Relaxed point defects in TiSi5N8 (Pm)

Each is one defect in a periodic cell, named by the atoms that it adds and removes. Nearby atoms may have rearranged, and its site needn't be the most stable one. Unless it was free, the lattice is the bulk crystal's, which may come from another functional.

Si in place of one N atom (N47Si31Ti6, charge -1), loosely relaxed in r2SCAN:
84
Lattice="3.8948 -5.8941 -6.6334 3.9327 -5.8941 6.6558 -7.8275 -5.8941 -0.0225" pbc="T T T"
Si -1.153 -10.319 -5.552
Si -3.32 -10.32 -5.457
Si 1.56 -7.399 -5.031
N 2.496 -8.851 -4.585
N -2.88 -13.34 -4.509
N 0.115 -10.328 -4.399
N -0.053 -7.405 -4.386
N 2.296 -5.962 -4.407
Si -3.761 -11.883 -4.006
Si 4.155 -8.879 -3.953
Si -3.789 -8.75 -4.016
Si -0.295 -13.265 -2.703
Si -0.287 -10.321 -2.722
Si -0.325 -7.378 -2.695
Si -0.331 -4.416 -2.681
N -3.791 -11.818 -2.265
N -3.806 -8.809 -2.272
N -1.075 -14.736 -2.177
N -1.088 -11.788 -2.22
N -1.103 -8.866 -2.225
N 4.048 -8.862 -2.228
N -1.102 -5.901 -2.196
N 1.259 -13.236 -2.008
N 1.257 -10.314 -1.99
N 1.224 -7.398 -1.984
N 1.217 -4.419 -1.977
Ti -5.58 -8.835 -1.585
Ti 2.249 -5.901 -1.591
Ti 2.277 -11.781 -1.517
Ti 2.272 -8.842 -1.53
Si -2.472 -11.792 -1.165
Si -2.482 -8.848 -1.175
Si -2.495 -5.903 -1.166
Si 5.363 -11.776 -1.093
Si 5.364 -8.846 -1.103
N -2.443 -13.256 -0.175
N -2.449 -10.316 -0.2
N -2.415 -7.381 -0.202
N -2.421 -4.423 -0.195
N 5.413 -13.254 -0.138
N 5.355 -10.31 -0.113
N 2.791 -14.661 0.234
N -5.021 -5.978 0.223
N -5.297 -8.863 0.304
N 2.522 -8.829 0.35
N 2.503 -5.895 0.31
N 2.537 -11.77 0.354
Si 2.509 -13.263 1.224
Si 2.501 -10.3 1.244
Si -5.28 -7.388 1.199
Si 2.487 -7.35 1.226
Si 2.507 -4.433 1.221
Si -2.274 -7.37 1.549
Si -2.356 -13.227 1.589
Si -2.302 -10.302 1.556
Si -2.195 -4.433 1.552
Si 5.503 -10.312 1.661
N -1.458 -11.767 2.037
N -1.43 -8.837 2.028
N -1.387 -5.915 2.025
N 0.995 -13.187 2.1
N 0.998 -10.285 2.111
N 1.016 -7.369 2.146
N -1.612 -14.661 2.205
N -3.916 -10.308 2.221
N -3.882 -7.39 2.235
N 1.036 -4.456 2.165
N 3.874 -10.304 2.28
N 3.862 -7.308 2.262
Si 0.215 -11.747 2.629
Si 0.226 -8.832 2.648
Si 0.248 -5.912 2.691
Si -4.177 -10.308 3.934
Si 3.608 -7.351 3.967
N 0.151 -11.769 4.345
N 0.162 -8.833 4.36
N 0.15 -5.905 4.413
N -2.587 -10.307 4.548
N 2.829 -8.828 4.464
N 2.842 -5.869 4.478
N -2.672 -13.248 4.648
Ti -1.607 -11.796 5.063
Ti -1.6 -8.821 5.051
Si 1.447 -8.825 5.509

Si in place of one N atom (N47Si31Ti6, charge -3), loosely relaxed in r2SCAN:
84
Lattice="3.8948 -5.8941 -6.6334 3.9327 -5.8941 6.6558 -7.8275 -5.8941 -0.0225" pbc="T T T"
Si -1.439 -10.314 -5.413
Si 1.597 -7.362 -5.106
N 2.49 -5.902 -4.666
N 2.462 -8.835 -4.632
N -2.897 -13.261 -4.519
N -2.919 -10.312 -4.495
N -0.031 -7.368 -4.472
N -0.012 -10.291 -4.413
Si -3.706 -11.79 -3.978
Si 4.129 -8.83 -3.999
Si -3.723 -8.849 -3.937
Si -0.342 -7.325 -2.763
Si -0.279 -13.238 -2.702
Si -0.287 -10.268 -2.7
Si -0.2 -4.363 -2.647
N -3.775 -11.792 -2.28
N 4.045 -8.853 -2.285
N -1.143 -8.81 -2.25
N -1.176 -5.853 -2.317
N -1.059 -14.732 -2.207
N -1.064 -11.766 -2.204
N -3.885 -8.844 -2.245
N 1.196 -7.289 -2.123
N 1.267 -13.248 -2.004
N 1.26 -10.23 -1.997
Ti 2.26 -11.728 -1.567
Ti 2.265 -8.673 -1.53
Ti 2.056 -3.284 -1.458
Ti 2.275 -5.878 -1.395
Si -2.477 -11.778 -1.184
Si 5.345 -11.783 -1.183
Si -2.543 -8.824 -1.196
Si 5.355 -8.837 -1.17
Si -2.506 -5.874 -1.202
Si 0.381 -4.677 -0.295
N -2.406 -13.266 -0.213
N 5.362 -13.257 -0.211
N -2.418 -10.301 -0.21
N 5.38 -10.316 -0.203
N -2.449 -7.342 -0.213
N -2.594 -4.4 -0.228
N 2.468 -14.739 0.34
N 2.495 -11.778 0.335
N -5.324 -5.891 0.341
N -5.146 -8.81 0.355
N 2.544 -8.85 0.379
N 2.79 -5.928 0.461
Si 2.474 -13.259 1.212
Si -5.288 -7.367 1.216
Si 2.614 -4.403 1.209
Si 2.524 -10.316 1.261
Si 2.575 -7.387 1.267
Si -2.268 -13.273 1.543
Si -2.257 -10.305 1.536
Si -2.286 -7.349 1.536
Si -2.301 -4.407 1.52
Si 5.556 -10.321 1.556
N -1.41 -14.749 1.994
N -1.415 -11.791 2
N -1.414 -8.821 1.997
N 1.005 -13.269 2.149
N 1.004 -10.315 2.131
N 1.033 -7.359 2.119
N -1.465 -5.876 2.072
N 1.059 -4.411 2.098
N 3.963 -10.331 2.249
N -3.882 -7.331 2.239
N -3.835 -10.276 2.257
N 3.982 -7.403 2.278
Si 0.239 -8.829 2.646
Si 0.234 -5.89 2.609
Si 0.227 -11.788 2.664
Si -4.16 -10.321 3.933
Si 3.622 -7.391 3.956
N 2.687 -8.806 4.281
N 0.14 -5.875 4.337
N 0.095 -11.795 4.367
N 0.07 -8.824 4.358
N 2.838 -5.885 4.418
N -2.624 -10.399 4.648
N -2.709 -13.396 4.69
Ti -1.663 -11.943 5.11
Ti -1.668 -8.874 5.096
Si 1.411 -8.831 5.439

Si in place of one N atom (N47Si31Ti6, charge +2, atomic moments summing to 0.8 μB), loosely relaxed in r2SCAN:
84
Lattice="3.8948 -5.8941 -6.6334 3.9327 -5.8941 6.6558 -7.8275 -5.8941 -0.0225" pbc="T T T"
Si -2.458 -10.409 -6.227
Si 1.712 -7.429 -5.151
Si -0.192 -9.609 -4.811
N -3.18 -10.343 -4.675
N 2.669 -8.82 -4.725
N 2.413 -5.944 -4.614
N -2.855 -13.218 -4.444
N 0.012 -7.735 -4.423
Si -3.777 -11.825 -3.96
Si -3.812 -8.855 -3.978
Si 4.23 -8.828 -3.936
Si -0.323 -13.229 -2.693
Si -0.249 -4.437 -2.739
Si -0.429 -10.304 -2.621
Si -0.266 -7.43 -2.645
N -3.825 -11.741 -2.25
N -3.821 -8.873 -2.257
N -3.73 -5.932 -2.312
N -1.041 -5.945 -2.321
N -1.131 -14.688 -2.195
N 1.231 -10.339 -2.18
N 4.012 -8.829 -2.229
N -1.128 -11.791 -2.133
N 1.246 -13.299 -2.028
N -1.096 -8.813 -2.04
N 1.309 -7.377 -2.047
N 1.278 -4.41 -1.988
Ti 2.223 -11.813 -1.557
Ti 2.249 -8.889 -1.559
Ti -5.573 -8.825 -1.474
Ti 2.262 -5.887 -1.469
Si -2.393 -5.934 -1.237
Si -2.526 -11.779 -1.11
Si 5.328 -11.812 -1.147
Si -2.533 -8.832 -1.093
Si 5.324 -8.822 -1.113
N -2.198 -4.451 -0.385
N -2.478 -13.252 -0.168
N 5.377 -13.314 -0.212
N 5.383 -10.33 -0.191
N -2.477 -7.337 -0.184
N -2.498 -10.31 -0.124
N -5.365 -5.903 0.239
N 2.525 -8.862 0.328
N 2.541 -11.85 0.353
N -5.241 -8.83 0.414
N 2.579 -5.856 0.401
N 2.605 -14.925 0.507
Si 2.438 -13.304 1.224
Si 2.523 -10.341 1.22
Si 2.53 -7.374 1.229
Si -5.293 -7.306 1.24
Si -1.976 -4.387 1.321
Si 2.605 -4.407 1.359
Si -2.31 -13.254 1.569
Si -2.269 -10.289 1.616
Si 5.531 -10.335 1.552
Si -2.265 -7.313 1.558
N -1.329 -5.876 1.949
N -1.493 -14.733 2.026
N 0.974 -13.314 2.111
N -1.442 -11.779 2.111
N 1.018 -10.337 2.088
N -1.422 -8.807 2.071
N 1.054 -7.373 2.14
N 3.934 -10.389 2.218
N 3.925 -7.349 2.235
N -3.879 -7.197 2.242
N 1.107 -4.425 2.236
N -3.814 -10.276 2.423
Si 0.246 -11.798 2.627
Si 0.266 -8.846 2.61
Si 0.282 -5.9 2.671
Si 3.655 -7.348 3.92
Si -4.211 -10.285 4.131
N 0.229 -8.905 4.326
N 2.914 -8.834 4.364
N 0.099 -5.939 4.39
N 2.833 -5.911 4.47
N -2.599 -13.243 4.569
Ti -1.568 -11.772 4.951
Ti -1.498 -8.814 5.016
N -2.882 -10.27 5.344
Si 1.562 -8.861 5.396

Si in place of one N atom (N47Si31Ti6, charge +4, atomic moments summing to 0.7 μB), loosely relaxed in r2SCAN:
84
Lattice="3.8948 -5.8941 -6.6334 3.9327 -5.8941 6.6558 -7.8275 -5.8941 -0.0225" pbc="T T T"
Si -1.415 -10.316 -5.431
Si 1.622 -7.343 -5.035
N 2.49 -8.819 -4.554
N -2.879 -13.248 -4.534
N -2.887 -10.317 -4.499
N 2.456 -5.868 -4.529
N 0.007 -10.301 -4.438
N -0.024 -7.31 -4.429
Si -3.675 -11.791 -3.993
Si -3.683 -8.855 -3.984
Si 4.184 -8.825 -3.972
Si -0.287 -13.274 -2.737
Si -0.293 -10.306 -2.727
Si -0.27 -7.362 -2.734
N -3.784 -11.797 -2.258
N 4.079 -8.838 -2.259
N -3.784 -5.887 -2.271
N -1.054 -14.754 -2.224
N -1.061 -11.788 -2.227
N -3.795 -8.837 -2.249
N -1.072 -8.81 -2.219
N 1.296 -13.291 -2.096
N 1.302 -10.275 -2.118
N 1.267 -7.245 -2.058
N -1.063 -5.764 -2.142
Ti 2.278 -11.787 -1.666
Ti 2.288 -8.773 -1.674
Ti -5.548 -8.939 -1.578
Ti 2.297 -5.8 -1.578
Si -2.428 -11.8 -1.159
Si -2.443 -8.859 -1.155
Si 5.394 -11.772 -1.142
Si 5.4 -8.841 -1.148
Si -2.567 -5.959 -1.119
Si -0.322 -4.416 -0.878
N -2.402 -13.271 -0.197
N -2.41 -10.323 -0.204
N 5.408 -10.313 -0.173
N -2.401 -7.379 -0.183
N -2.191 -4.414 -0.184
N 5.42 -13.243 -0.143
N 2.469 -11.823 0.237
N 2.477 -8.804 0.227
N 2.562 -14.745 0.317
N -5.285 -8.841 0.275
N -5.25 -5.888 0.292
N 2.535 -5.878 0.289
Si 2.59 -10.311 0.957
Si 2.511 -13.265 1.191
Si -5.282 -7.364 1.195
Si 2.531 -7.36 1.177
Si 2.568 -4.416 1.223
Si -2.252 -13.271 1.542
Si -2.246 -10.323 1.54
Si 5.575 -10.308 1.567
Si -2.246 -7.381 1.579
Si -2.246 -4.417 1.692
N -1.371 -11.785 2.013
N -1.35 -8.865 2.005
N -1.433 -14.748 2.093
N 3.895 -10.307 2.127
N -1.377 -5.902 2.061
N 1.062 -4.41 2.118
N 1.058 -13.274 2.166
N -3.857 -10.329 2.204
N -3.87 -7.381 2.197
N 1.085 -7.368 2.158
N 3.935 -7.402 2.211
N 1.283 -10.318 2.33
Si 0.24 -11.84 2.67
Si 0.255 -8.794 2.671
Si 0.299 -5.884 2.671
Si 2.787 -10.312 3.37
Si -4.169 -10.331 3.904
Si 3.677 -7.366 3.907
N 0.157 -8.852 4.386
N 0.187 -5.9 4.382
N 2.878 -5.928 4.438
N 2.875 -8.961 4.509
N -2.629 -13.367 4.607
N -2.603 -10.369 4.59
Ti -1.649 -11.854 5.089
Ti -1.649 -8.865 5.08
Si 1.37 -8.763 5.539

Si in place of one N atom (N47Si31Ti6, charge -2, atomic moments summing to 0.8 μB), loosely relaxed in r2SCAN:
84
Lattice="3.8948 -5.8941 -6.6334 3.9327 -5.8941 6.6558 -7.8275 -5.8941 -0.0225" pbc="T T T"
Si -1.438 -10.31 -5.414
Si 1.605 -7.36 -5.104
N 2.47 -8.836 -4.636
N 2.485 -5.896 -4.649
N -2.895 -13.256 -4.515
N -2.917 -10.308 -4.498
N -0.013 -10.293 -4.416
N -0.014 -7.368 -4.448
Si -3.703 -11.786 -3.979
Si 4.132 -8.827 -3.996
Si -3.723 -8.846 -3.945
Si -0.278 -13.243 -2.702
Si -0.301 -10.28 -2.709
Si -0.323 -7.335 -2.74
Si -0.23 -4.358 -2.667
N -3.782 -11.783 -2.279
N 4.039 -8.851 -2.279
N -1.17 -5.865 -2.321
N -1.064 -14.73 -2.212
N -1.066 -11.772 -2.204
N -3.884 -8.853 -2.247
N -1.134 -8.818 -2.242
N 1.221 -7.326 -2.066
N 1.272 -13.26 -2.002
N 1.259 -10.268 -2.017
Ti 2.264 -11.757 -1.553
Ti 2.255 -8.752 -1.545
Ti 2.074 -3.218 -1.452
Ti 2.27 -5.855 -1.4
Si -2.478 -11.779 -1.183
Si 5.346 -11.779 -1.175
Si -2.537 -8.829 -1.192
Si 5.356 -8.835 -1.167
Si -2.503 -5.879 -1.203
Si 0.411 -4.65 -0.369
N -2.418 -13.264 -0.214
N 5.367 -13.254 -0.207
N -2.426 -10.305 -0.209
N 5.38 -10.313 -0.201
N -2.448 -7.345 -0.218
N -2.548 -4.402 -0.227
N 2.488 -14.733 0.345
N 2.507 -11.781 0.34
N -5.316 -5.886 0.335
N -5.152 -8.799 0.357
N 2.531 -8.849 0.36
N 2.742 -5.931 0.442
Si 2.489 -13.259 1.23
Si -5.283 -7.356 1.224
Si 2.608 -4.399 1.21
Si 2.521 -10.315 1.258
Si 2.558 -7.392 1.269
Si -2.271 -13.27 1.541
Si -2.258 -10.306 1.536
Si -2.28 -7.35 1.531
Si -2.303 -4.407 1.527
Si 5.556 -10.316 1.554
N -1.414 -14.745 1.998
N -1.418 -11.792 2.005
N -1.416 -8.823 1.998
N -1.449 -5.873 2.047
N 1.006 -10.314 2.133
N 1.027 -7.359 2.125
N 1.056 -4.411 2.1
N 1.011 -13.268 2.155
N -3.843 -10.284 2.249
N 3.961 -10.32 2.245
N -3.875 -7.327 2.24
N 3.97 -7.395 2.267
Si 0.232 -8.831 2.649
Si 0.233 -5.888 2.619
Si 0.225 -11.788 2.663
Si -4.168 -10.32 3.927
Si 3.607 -7.38 3.945
N 2.682 -8.8 4.277
N 0.131 -5.876 4.348
N 0.094 -11.792 4.371
N 0.068 -8.825 4.365
N 2.825 -5.88 4.409
N -2.631 -10.398 4.647
N -2.724 -13.38 4.687
Ti -1.662 -11.93 5.109
Ti -1.664 -8.885 5.105
Si 1.412 -8.827 5.443
